Relaxed crystal structures

La2Ge5 (Cmmm), relaxed in r2SCAN+rVV10:
{"group": "Cmmm", "cell": {"a": 4.053, "b": 38.017, "c": 4.244}, "sites": [["La", "4i", 0, 0.2988, 0], ["La", "4i", 0, 0.4372, 0], ["Ge", "2a", 0, 0, 0], ["Ge", "2c", 0.5, 0, 0.5], ["Ge", "4i", 0, 0.1357, 0], ["Ge", "4j", 0, 0.0937, 0.5], ["Ge", "4j", 0, 0.2301, 0.5], ["Ge", "4j", 0, 0.3622, 0.5]]}

Ce2Sn5 (Cmmm), relaxed in r2SCAN+rVV10:
{"group": "Cmmm", "cell": {"a": 4.555, "b": 35.227, "c": 4.668}, "sites": [["Ce", "4i", 0, 0.2978, 0], ["Ce", "4i", 0, 0.4319, 0], ["Sn", "2a", 0, 0, 0], ["Sn", "2c", 0.5, 0, 0.5], ["Sn", "4i", 0, 0.1365, 0], ["Sn", "4j", 0, 0.0708, 0.5], ["Sn", "4j", 0, 0.2218, 0.5], ["Sn", "4j", 0, 0.3627, 0.5]]}

La2Pb5 (Cmmm), relaxed in r2SCAN+rVV10:
{"group": "Cmmm", "cell": {"a": 4.803, "b": 36.278, "c": 4.826}, "sites": [["La", "4i", 0, 0.2961, 0], ["La", "4i", 0, 0.4309, 0], ["Pb", "2a", 0, 0, 0], ["Pb", "2c", 0.5, 0, 0.5], ["Pb", "4i", 0, 0.138, 0], ["Pb", "4j", 0, 0.0713, 0.5], ["Pb", "4j", 0, 0.22, 0.5], ["Pb", "4j", 0, 0.3615, 0.5]]}

La2Si5 (Cmmm), relaxed in r2SCAN+rVV10:
{"group": "Cmmm", "cell": {"a": 3.916, "b": 38.93, "c": 4.006}, "sites": [["La", "4i", 0, 0.3001, 0], ["La", "4i", 0, 0.4377, 0], ["Si", "2a", 0, 0, 0], ["Si", "2c", 0.5, 0, 0.5], ["Si", "4i", 0, 0.1352, 0], ["Si", "4j", 0, 0.0981, 0.5], ["Si", "4j", 0, 0.2333, 0.5], ["Si", "4j", 0, 0.3639, 0.5]]}
